Relaxed structures: P4/mbm Nb3Si2(100) on Pm-3m K3OI(100)

5 cells of Nb3Si2(100) on 4 of K3OI(100), with [01-1] along [011]; the film is strained by −1.0% and −4.9% in the plane and +2.5% along its normal. The learned potential PET-MAD placed the film on the substrate, for up to three pairs of terminations. DFT then relaxed up to 6 Å on each side of the interface, with the rest of the substrate held and the rest of the film rigid, and the same atoms of each slab alone.

The interface (16 I, 48 K, 60 Nb, 16 O and 40 Si atoms), relaxed in r2SCAN+rVV10:
180
Lattice="5.2581 5.2581 0 -10.5163 10.5163 0 0 0 48" pbc="T T F"
K -2.627 2.629 6.83
K -7.885 7.887 6.83
K -2.627 7.887 6.83
K -7.885 13.146 6.83
I -0.005 5.26 6.921
I 5.254 5.26 6.921
I -5.263 10.518 6.921
I -0.005 10.518 6.921
O -2.624 2.631 9.357
K 0.012 2.636 9.415
K -2.634 5.259 9.42
K 2.624 5.259 9.42
O -7.883 7.889 9.357
K -5.247 7.894 9.415
O -2.624 7.889 9.357
K 0.012 7.894 9.415
K -7.893 10.517 9.42
K -2.634 10.517 9.42
O -7.883 13.147 9.357
K -5.247 13.152 9.415
I 0 0 12.013
K -2.629 2.629 12.013
K 2.629 2.629 12.013
I -5.258 5.258 12.013
I 0 5.258 12.013
K -7.887 7.887 12.013
K -2.629 7.887 12.013
I -5.258 10.516 12.013
O -2.629 2.629 14.642
K 0 2.629 14.642
O 2.629 2.629 14.642
K -2.629 5.258 14.642
K 2.629 5.258 14.642
O -7.887 7.887 14.642
K -5.258 7.887 14.642
O -2.629 7.887 14.642
K 0 7.887 14.642
K -7.887 10.516 14.642
K -2.629 10.516 14.642
K -5.258 13.145 14.642
I 0 0 17.271
K -2.629 2.629 17.271
K 2.629 2.629 17.271
I -5.258 5.258 17.271
I 0 5.258 17.271
K -7.887 7.887 17.271
K -2.629 7.887 17.271
I -5.258 10.516 17.271
O -2.629 2.629 19.9
K 0 2.629 19.9
O 2.629 2.629 19.9
K -2.629 5.258 19.9
K 2.629 5.258 19.9
O -7.887 7.887 19.9
K -5.258 7.887 19.9
O -2.629 7.887 19.9
K 0 7.887 19.9
K -7.887 10.516 19.9
K -2.629 10.516 19.9
K -5.258 13.145 19.9
I 0.016 10.457 22.337
K -2.654 2.666 22.412
K 2.657 2.725 22.421
K -2.695 13.053 22.38
I 0.072 5.197 22.524
K -2.536 7.878 22.483
I 0.05 0.064 22.609
I -5.453 10.576 22.609
K -5.259 7.577 24.908
O -2.782 7.803 24.901
K -0.331 8.033 25.468
K -7.989 11.065 25.679
K 3.819 5.556 25.987
K 0.366 4.016 26.068
K -2.703 5.731 26.14
K -3.208 9.805 26.249
O 2.913 3.023 26.415
K -4.788 13.027 26.356
O 1.434 6.329 26.47
O -6.327 8.88 26.964
Nb 2.699 3.03 28.292
Nb 1.49 6.336 28.325
Nb -5.866 7.404 28.379
Nb -6.732 10.144 28.422
Nb 0.28 9.752 28.489
Si 0.217 2.266 28.943
Si -0.893 5.456 29.02
Si -1.94 8.563 29.015
Si -9.287 9.697 28.977
Si -2.956 11.746 29.012
Nb -2.229 3.256 29.582
Nb 4.082 5.342 29.615
Nb -3.278 6.428 29.689
Nb -5.349 12.681 29.664
Nb -4.282 9.569 29.769
Nb 0.913 4.29 30.573
Nb -0.148 7.452 30.599
Nb -7.521 8.498 30.614
Nb -1.184 10.591 30.609
Nb -8.563 11.65 30.628
Si 3.318 3.33 30.882
Si -4.037 4.373 30.9
Si 2.268 6.502 30.879
Si -5.121 7.538 30.923
Si -6.17 10.706 30.929
Nb -0.613 2.023 31.682
Nb -1.661 5.16 31.709
Nb -3.781 11.504 31.741
Nb -4.837 14.659 31.712
Nb -2.718 8.319 31.752
Si 1.73 2.819 32.61
Si 0.683 5.966 32.604
Si -6.678 7.017 32.639
Si -0.362 9.119 32.627
Si -7.738 10.176 32.633
Nb 3.102 5.018 32.919
Nb -4.268 6.061 32.947
Nb 2.053 8.167 32.929
Nb -6.375 12.381 32.948
Nb -5.324 9.222 32.953
Nb -0.051 3.972 34.031
Nb -1.103 7.127 34.031
Nb -2.155 10.282 34.031
Nb -9.516 11.333 34.031
Nb -3.206 13.437 34.031
Si -1.417 1.755 34.319
Si -2.469 4.91 34.319
Si -3.52 8.065 34.319
Si -4.572 11.22 34.319
Si -5.624 14.374 34.319
Nb 2.524 3.081 35.192
Nb 1.472 6.236 35.192
Nb -5.889 7.288 35.192
Nb 0.421 9.391 35.192
Nb -6.941 10.443 35.192
Si 0.156 2.302 36.066
Si -0.896 5.457 36.066
Si -1.947 8.611 36.066
Si -9.309 9.663 36.066
Si -2.999 11.766 36.066
Nb -2.271 3.236 36.339
Nb 4.039 5.339 36.339
Nb -3.323 6.391 36.339
Nb -4.374 9.545 36.339
Nb -5.426 12.7 36.339
Nb 0.911 4.301 37.423
Nb -0.141 7.456 37.423
Nb -7.502 8.508 37.423
Nb -1.192 10.611 37.423
Nb -8.554 11.663 37.423
Si 3.298 3.342 37.758
Si -4.064 4.393 37.758
Si 2.246 6.496 37.758
Si -5.115 7.548 37.758
Si -6.167 10.703 37.758
Nb -0.631 2.031 38.612
Nb -1.683 5.186 38.612
Nb -2.735 8.341 38.612
Nb -3.786 11.496 38.612
Nb -4.838 14.651 38.612
Si 1.764 2.832 39.567
Si 0.713 5.986 39.567
Si -6.649 7.038 39.567
Si -0.339 9.141 39.567
Si -7.7 10.193 39.567
Nb 3.122 5.037 39.721
Nb -4.239 6.089 39.721
Nb 2.07 8.192 39.721
Nb -5.291 9.244 39.721
Nb -6.343 12.399 39.721
Nb -0.237 3.917 40.656
Nb -1.289 7.072 40.656
Nb -2.34 10.226 40.656
Nb -9.702 11.278 40.656
Nb -3.392 13.381 40.656
Si -1.459 1.756 41.25
Si -2.51 4.911 41.25
Si -3.562 8.066 41.25
Si -4.614 11.221 41.25
Si -5.665 14.376 41.25

The strained slab of P4/mbm Nb3Si2(100) alone (60 Nb and 40 Si atoms), relaxed in r2SCAN+rVV10:
100
Lattice="5.2581 5.2581 0 -10.5163 10.5163 0 0 0 25.92" pbc="T T F"
Nb 2.589 3.141 6.562
Nb 1.528 6.27 6.561
Nb -5.833 7.328 6.561
Nb 0.501 9.386 6.565
Nb -6.864 10.433 6.562
Si 0.163 2.277 7.018
Si -0.904 5.439 7.015
Si -1.952 8.598 7.014
Si -9.315 9.658 7.021
Si -3 11.739 7.018
Nb -2.206 3.25 7.734
Nb 4.098 5.356 7.728
Nb -3.266 6.405 7.724
Nb -4.313 9.558 7.733
Nb -5.371 12.715 7.721
Nb 0.933 4.303 8.563
Nb -0.118 7.46 8.562
Nb -7.484 8.507 8.562
Nb -1.169 10.61 8.576
Nb -8.534 11.663 8.588
Si 3.335 3.343 8.991
Si -4.024 4.4 8.994
Si 2.282 6.5 8.993
Si -5.08 7.548 8.992
Si -6.132 10.71 8.991
Nb -0.617 2.03 9.776
Nb -1.669 5.186 9.776
Nb -2.722 8.339 9.773
Nb -3.774 11.495 9.775
Nb -4.824 14.647 9.774
Si 1.721 2.812 10.662
Si 0.669 5.964 10.661
Si -6.693 7.016 10.662
Si -0.383 9.118 10.66
Si -7.744 10.169 10.662
Nb 3.082 5.013 11.001
Nb -4.281 6.064 11.003
Nb 2.029 8.167 11.004
Nb -5.331 9.219 11.001
Nb -6.384 12.373 11.002
Nb -0.058 3.97 12.08
Nb -1.11 7.125 12.08
Nb -2.161 10.28 12.08
Nb -9.523 11.332 12.08
Nb -3.213 13.435 12.08
Si -1.423 1.754 12.367
Si -2.475 4.909 12.367
Si -3.527 8.063 12.367
Si -4.578 11.218 12.367
Si -5.63 14.373 12.367
Nb 2.518 3.08 13.241
Nb 1.466 6.235 13.241
Nb -5.895 7.287 13.241
Nb 0.414 9.39 13.241
Nb -6.947 10.441 13.241
Si 0.149 2.3 14.115
Si -0.902 5.455 14.115
Si -1.954 8.61 14.115
Si -9.315 9.662 14.115
Si -3.005 11.765 14.115
Nb -2.277 3.234 14.388
Nb 4.032 5.338 14.388
Nb -3.329 6.389 14.388
Nb -4.381 9.544 14.388
Nb -5.432 12.699 14.388
Nb 0.905 4.3 15.472
Nb -0.147 7.455 15.472
Nb -7.508 8.507 15.472
Nb -1.199 10.61 15.472
Nb -8.56 11.662 15.472
Si 3.291 3.34 15.807
Si -4.07 4.392 15.807
Si 2.24 6.495 15.807
Si -5.122 7.547 15.807
Si -6.173 10.702 15.807
Nb -0.638 2.03 16.661
Nb -1.69 5.185 16.661
Nb -2.741 8.34 16.661
Nb -3.793 11.495 16.661
Nb -4.844 14.65 16.661
Si 1.758 2.83 17.616
Si 0.706 5.985 17.616
Si -6.655 7.037 17.616
Si -0.345 9.14 17.616
Si -7.707 10.192 17.616
Nb 3.115 5.036 17.77
Nb -4.246 6.088 17.77
Nb 2.064 8.191 17.77
Nb -5.298 9.242 17.77
Nb -6.349 12.397 17.77
Nb -0.244 3.915 18.704
Nb -1.295 7.07 18.704
Nb -2.347 10.225 18.704
Nb -9.708 11.277 18.704
Nb -3.399 13.38 18.704
Si -1.465 1.755 19.299
Si -2.517 4.91 19.299
Si -3.568 8.065 19.299
Si -4.62 11.22 19.299
Si -5.672 14.374 19.299

The interface (16 I, 48 K, 60 Nb, 16 O and 40 Si atoms), relaxed in r2SCAN+rVV10:
180
Lattice="5.2581 5.2581 0 -10.5163 10.5163 0 0 0 48" pbc="T T F"
K -2.627 2.629 6.995
K -7.885 7.887 6.995
K -2.627 7.887 6.995
K -7.885 13.146 6.995
I -0.005 5.26 7.085
I 5.254 5.26 7.085
I -5.263 10.518 7.085
I -0.005 10.518 7.085
O -2.624 2.631 9.521
O -7.883 7.889 9.521
O -2.624 7.889 9.521
O -7.883 13.147 9.521
K 0.012 2.636 9.579
K -2.634 5.259 9.584
K 2.624 5.259 9.584
K -5.247 7.894 9.579
K 0.012 7.894 9.579
K -7.893 10.517 9.584
K -2.634 10.517 9.584
K -5.247 13.152 9.579
I 0 0 12.177
K -2.629 2.629 12.177
K 2.629 2.629 12.177
I -5.258 5.258 12.177
I 0 5.258 12.177
K -7.887 7.887 12.177
K -2.629 7.887 12.177
I -5.258 10.516 12.177
O -2.629 2.629 14.806
K 0 2.629 14.806
O 2.629 2.629 14.806
K -2.629 5.258 14.806
K 2.629 5.258 14.806
O -7.887 7.887 14.806
K -5.258 7.887 14.806
O -2.629 7.887 14.806
K 0 7.887 14.806
K -7.887 10.516 14.806
K -2.629 10.516 14.806
K -5.258 13.145 14.806
I 0 0 17.435
K -2.629 2.629 17.435
K 2.629 2.629 17.435
I -5.258 5.258 17.435
I 0 5.258 17.435
K -7.887 7.887 17.435
K -2.629 7.887 17.435
I -5.258 10.516 17.435
O -2.629 2.629 20.064
K 0 2.629 20.064
O 2.629 2.629 20.064
K -2.629 5.258 20.064
K 2.629 5.258 20.064
O -7.887 7.887 20.064
K -5.258 7.887 20.064
O -2.629 7.887 20.064
K 0 7.887 20.064
K -7.887 10.516 20.064
K -2.629 10.516 20.064
K -5.258 13.145 20.064
K -2.639 2.717 22.523
I -5.302 10.51 22.532
I -5.217 5.29 22.563
K -2.593 7.945 22.565
K -7.906 13.057 22.562
I 0.122 5.205 22.666
K -2.625 13.128 22.744
I 5.142 5.308 22.824
O -2.581 13.06 25.243
K 2.541 5.396 25.397
K -5.371 8.286 25.46
K -4.948 12.284 25.524
K 0.731 9.195 25.813
K -0.219 2.514 26.179
K -1.246 6.032 26.157
K -8.548 9.781 26.562
K -1.983 11.076 26.635
O 1.924 3.456 26.759
O 0.996 6.843 26.773
O -4.687 6.572 27.45
Si -2.442 3.901 28.393
Si 3.853 5.867 28.424
Si -3.337 7.087 28.385
Si -4.549 10.154 28.388
Nb 2.469 3.664 28.499
Si -5.605 13.374 28.456
Nb 1.482 6.931 28.559
Nb -5.742 7.976 29.03
Nb -4.707 4.925 29.091
Nb -6.787 11.191 29.092
Nb -0.742 2.67 29.947
Nb -2.758 9.02 29.937
Si 0.699 4.876 30
Nb -1.725 5.844 29.962
Si -0.341 8.031 30.045
Nb -3.852 12.161 29.973
Nb -4.909 15.316 29.995
Si 1.701 1.774 30.071
Si -7.758 9.091 30.071
Si -1.461 11.221 30.135
Nb 3.083 5.693 31.031
Nb -4.267 6.769 31.043
Nb -5.327 9.918 31.038
Nb -3.208 3.601 31.05
Nb -6.381 13.072 31.056
Si 0.198 1.254 31.914
Si -0.821 4.396 31.896
Si -1.874 7.554 31.897
Si -2.954 10.698 31.915
Si -3.999 13.855 31.92
Nb 1.586 3.457 32.174
Nb 0.546 6.598 32.164
Nb -6.868 7.643 32.244
Nb -0.545 9.744 32.228
Nb -7.926 10.806 32.248
Nb -1.573 2.404 33.339
Nb -2.623 5.554 33.335
Nb -3.684 8.7 33.334
Nb -4.738 11.858 33.341
Nb -5.792 15.017 33.335
Si 2.311 5.448 33.602
Si -5.054 6.491 33.605
Si 1.257 8.595 33.603
Si -6.11 9.653 33.603
Si -7.161 12.808 33.607
Nb 0.989 1.497 34.474
Nb -0.063 4.652 34.474
Nb -1.115 7.807 34.474
Nb -8.476 8.858 34.474
Nb -2.166 10.962 34.474
Si -2.431 3.872 35.348
Si 3.879 5.975 35.348
Si -3.483 7.027 35.348
Si -4.534 10.182 35.348
Si -5.586 13.337 35.348
Nb 2.509 3.756 35.636
Nb 1.457 6.911 35.636
Nb -5.904 7.963 35.636
Nb 0.405 10.066 35.636
Nb -6.956 11.118 35.636
Nb -0.617 2.719 36.694
Nb -1.668 5.874 36.694
Nb -2.72 9.029 36.694
Nb -10.081 10.08 36.694
Nb -3.772 12.183 36.694
Si 0.736 4.921 37.041
Si -0.316 8.076 37.041
Si -7.677 9.128 37.041
Si -1.367 11.231 37.041
Si -8.729 12.283 37.041
Nb -3.249 3.593 37.921
Nb 3.06 5.697 37.921
Nb -4.301 6.748 37.921
Nb -5.353 9.903 37.921
Nb -6.404 13.058 37.921
Si 0.165 1.226 38.674
Si -0.887 4.381 38.674
Si -1.938 7.536 38.674
Si -2.99 10.691 38.674
Si -4.042 13.846 38.674
Nb 1.525 3.433 39.146
Nb 0.473 6.588 39.146
Nb -6.888 7.64 39.146
Nb -0.578 9.743 39.146
Nb -7.94 10.795 39.146
Nb -1.646 2.375 39.968
Nb -2.698 5.53 39.968
Nb -3.749 8.684 39.968
Nb -4.801 11.839 39.968
Nb -5.853 14.994 39.968
Si 2.329 5.452 40.661
Si -5.032 6.503 40.661
Si 1.278 8.607 40.661
Si -6.084 9.658 40.661
Si -7.135 12.813 40.661
Nb 0.919 1.472 41.077
Nb -0.132 4.627 41.077
Nb -1.184 7.782 41.077
Nb -8.546 8.834 41.077
Nb -2.236 10.937 41.077

The strained slab of P4/mbm Nb3Si2(100) alone (60 Nb and 40 Si atoms), relaxed in r2SCAN+rVV10:
100
Lattice="5.2581 5.2581 0 -10.5163 10.5163 0 0 0 25.92" pbc="T T F"
Si -2.411 3.872 6.625
Si 3.899 5.975 6.625
Si -3.463 7.027 6.625
Si -4.514 10.182 6.625
Si -5.566 13.337 6.625
Nb 2.687 3.82 7.208
Nb -4.675 4.871 7.208
Nb 1.635 6.975 7.208
Nb -5.726 8.026 7.208
Nb -6.778 11.181 7.208
Nb -0.658 2.704 8.152
Nb -1.71 5.858 8.152
Nb -2.761 9.013 8.152
Nb -3.813 12.168 8.152
Nb -4.865 15.323 8.152
Si 1.735 1.747 8.266
Si 0.683 4.902 8.266
Si -0.369 8.056 8.266
Si -7.73 9.108 8.266
Si -1.42 11.211 8.266
Nb -3.219 3.601 9.256
Nb 3.091 5.704 9.256
Nb -4.27 6.756 9.256
Nb -5.322 9.911 9.256
Nb -6.374 13.066 9.256
Si 0.219 1.242 10.103
Si -0.833 4.397 10.103
Si -1.884 7.552 10.103
Si -2.936 10.707 10.103
Si -3.988 13.862 10.103
Nb 1.554 3.438 10.438
Nb 0.503 6.593 10.438
Nb -6.859 7.645 10.438
Nb -0.549 9.748 10.438
Nb -7.91 10.8 10.438
Nb -1.58 2.397 11.533
Nb -2.631 5.552 11.533
Nb -3.683 8.707 11.533
Nb -4.734 11.861 11.533
Nb -5.786 15.016 11.533
Si 2.307 5.442 11.813
Si -5.055 6.494 11.812
Si 1.255 8.597 11.813
Si -6.106 9.649 11.813
Si -7.158 12.804 11.813
Nb 0.991 1.497 12.682
Nb -0.06 4.652 12.682
Nb -1.112 7.807 12.682
Nb -8.473 8.858 12.682
Nb -2.164 10.962 12.682
Si -2.428 3.872 13.556
Si 3.881 5.975 13.556
Si -3.48 7.027 13.556
Si -4.532 10.182 13.556
Si -5.583 13.337 13.556
Nb 2.511 3.756 13.844
Nb 1.459 6.911 13.844
Nb -5.902 7.963 13.844
Nb 0.408 10.066 13.844
Nb -6.954 11.118 13.844
Nb -0.614 2.719 14.902
Nb -1.666 5.874 14.902
Nb -2.717 9.029 14.902
Nb -10.079 10.08 14.902
Nb -3.769 12.184 14.902
Si 0.739 4.921 15.249
Si -0.313 8.076 15.249
Si -7.675 9.128 15.249
Si -1.365 11.231 15.249
Si -8.726 12.283 15.249
Nb -3.247 3.593 16.13
Nb 3.063 5.697 16.13
Nb -4.299 6.748 16.13
Nb -5.35 9.903 16.13
Nb -6.402 13.058 16.13
Si 0.167 1.226 16.882
Si -0.884 4.381 16.882
Si -1.936 7.536 16.882
Si -2.988 10.691 16.882
Si -4.039 13.846 16.882
Nb 1.527 3.433 17.354
Nb 0.476 6.588 17.354
Nb -6.886 7.64 17.354
Nb -0.576 9.743 17.354
Nb -7.937 10.795 17.354
Nb -1.643 2.375 18.176
Nb -2.695 5.53 18.176
Nb -3.747 8.684 18.176
Nb -4.798 11.839 18.176
Nb -5.85 14.994 18.176
Si 2.332 5.452 18.869
Si -5.03 6.503 18.869
Si 1.28 8.607 18.869
Si -6.081 9.658 18.869
Si -7.133 12.813 18.869
Nb 0.922 1.472 19.285
Nb -0.13 4.627 19.285
Nb -1.182 7.782 19.285
Nb -8.543 8.834 19.285
Nb -2.233 10.937 19.285

The interface (16 I, 48 K, 60 Nb, 16 O and 40 Si atoms), relaxed in r2SCAN+rVV10:
180
Lattice="5.2581 5.2581 0 -10.5163 10.5163 0 0 0 48" pbc="T T F"
K 0.005 2.63 7.022
K -2.627 5.262 7.018
K 2.631 5.262 7.018
K -5.253 7.888 7.022
K 0.005 7.888 7.022
K -7.885 10.52 7.018
K -2.627 10.52 7.018
K -5.253 13.146 7.022
O 2.628 2.628 7.154
O -2.63 7.886 7.154
O 2.628 7.886 7.154
O -2.63 13.144 7.154
K 2.623 2.626 9.73
I -0.002 5.254 9.661
I 5.256 5.254 9.661
K -2.636 7.885 9.73
K 2.623 7.885 9.73
I -5.26 10.512 9.661
I -0.002 10.512 9.661
K -2.636 13.143 9.73
O -2.629 2.629 12.339
K 0 2.629 12.339
O 2.629 2.629 12.339
K -2.629 5.258 12.339
K 2.629 5.258 12.339
O -7.887 7.887 12.339
K -5.258 7.887 12.339
O -2.629 7.887 12.339
K 0 7.887 12.339
K -7.887 10.516 12.339
K -2.629 10.516 12.339
K -5.258 13.145 12.339
I 0 0 14.968
K -2.629 2.629 14.968
K 2.629 2.629 14.968
I -5.258 5.258 14.968
I 0 5.258 14.968
K -7.887 7.887 14.968
K -2.629 7.887 14.968
I -5.258 10.516 14.968
O -2.629 2.629 17.597
K 0 2.629 17.597
O 2.629 2.629 17.597
K -2.629 5.258 17.597
K 2.629 5.258 17.597
O -7.887 7.887 17.597
K -5.258 7.887 17.597
O -2.629 7.887 17.597
K 0 7.887 17.597
K -7.887 10.516 17.597
K -2.629 10.516 17.597
K -5.258 13.145 17.597
I 0 0 20.226
K -2.629 2.629 20.226
K 2.629 2.629 20.226
I -5.258 5.258 20.226
I 0 5.258 20.226
K -7.887 7.887 20.226
K -2.629 7.887 20.226
I -5.258 10.516 20.226
K -5.234 7.856 22.68
K -0.052 7.908 22.711
K -2.678 5.204 22.785
K 2.66 5.216 22.796
O 2.562 7.808 22.84
O -2.643 7.903 22.794
K -2.613 10.599 22.833
K -0.048 2.654 22.947
O -7.818 7.996 22.884
K -7.914 10.581 22.864
O 2.63 2.646 22.975
K -5.195 13.167 23.009
I -5.252 5.261 25.022
I -0.064 0.081 25.324
K -2.706 7.904 25.281
K 2.118 7.654 25.404
K -7.308 8.123 25.521
K 2.625 2.665 25.704
I -0.63 5.004 25.658
I -4.609 10.92 25.779
Nb -0.967 3.466 28.195
Nb -2.001 5.975 28.227
Nb -10.409 10.497 28.226
Nb -4.297 12.67 28.241
Nb -3.251 9.79 28.261
Si 2.878 4.528 28.738
Si 1.874 7.71 28.744
Si -5.575 8.7 28.745
Si -4.534 5.575 28.808
Si -6.679 11.865 28.785
Nb 1.489 2.32 29.43
Nb -0.59 8.648 29.378
Nb 0.537 5.514 29.506
Nb -7.955 9.672 29.454
Nb -1.635 11.803 29.453
Nb -4.829 10.726 30.316
Nb -2.7 4.431 30.382
Nb 3.608 6.516 30.39
Nb -3.773 7.583 30.35
Nb -5.878 13.877 30.351
Si -0.305 3.459 30.704
Si -1.368 6.652 30.671
Si -2.401 9.764 30.688
Si -9.774 10.827 30.706
Si -3.48 12.931 30.702
Nb 2.069 4.257 31.497
Nb -5.301 5.305 31.506
Nb 1.01 7.429 31.49
Nb -6.356 8.451 31.501
Nb -7.413 11.619 31.514
Si -1.895 2.935 32.404
Si 4.408 5.043 32.399
Si -2.952 6.107 32.395
Si -4.009 9.248 32.382
Si -5.062 12.398 32.398
Nb 0.512 1.985 32.721
Nb -0.54 5.15 32.718
Nb -1.591 8.301 32.715
Nb -8.96 9.344 32.73
Nb -2.648 11.45 32.714
Nb -3.684 4.1 33.805
Nb 2.625 6.204 33.805
Nb -4.736 7.255 33.805
Nb -5.788 10.41 33.805
Nb -6.839 13.565 33.805
Si 1.26 3.987 34.093
Si 0.208 7.142 34.093
Si -7.153 8.193 34.093
Si -0.844 10.297 34.093
Si -8.205 11.348 34.093
Nb -1.109 3.21 34.966
Nb 5.201 5.313 34.966
Nb -2.161 6.365 34.966
Nb -3.212 9.52 34.966
Nb -4.264 12.675 34.966
Si 2.833 4.533 35.84
Si -4.529 5.585 35.84
Si 1.781 7.688 35.84
Si -5.58 8.74 35.84
Si -6.632 11.895 35.84
Nb 1.457 2.313 36.113
Nb 0.406 5.468 36.113
Nb -0.646 8.622 36.113
Nb -8.007 9.674 36.113
Nb -1.698 11.777 36.113
Nb -2.722 4.43 37.197
Nb 3.588 6.533 37.197
Nb -3.774 7.585 37.197
Nb -4.825 10.74 37.197
Nb -5.877 13.895 37.197
Si -0.335 3.47 37.532
Si -1.387 6.625 37.532
Si -2.439 9.78 37.532
Si -9.8 10.832 37.532
Si -3.49 12.935 37.532
Nb 2.045 4.263 38.386
Nb 0.994 7.418 38.386
Nb -6.368 8.47 38.386
Nb -0.058 10.573 38.386
Nb -7.419 11.625 38.386
Si -1.869 2.96 39.341
Si 4.441 5.064 39.341
Si -2.92 6.115 39.341
Si -3.972 9.27 39.341
Si -5.024 12.425 39.341
Nb 0.541 2.011 39.495
Nb -0.511 5.166 39.495
Nb -1.563 8.321 39.495
Nb -8.924 9.372 39.495
Nb -2.614 11.476 39.495
Nb -3.87 4.045 40.43
Nb 2.439 6.149 40.43
Nb -4.922 7.2 40.43
Nb -5.974 10.355 40.43
Nb -7.025 13.51 40.43
Si 1.218 3.988 41.024
Si 0.166 7.143 41.024
Si -7.195 8.195 41.024
Si -0.885 10.298 41.024
Si -8.247 11.35 41.024
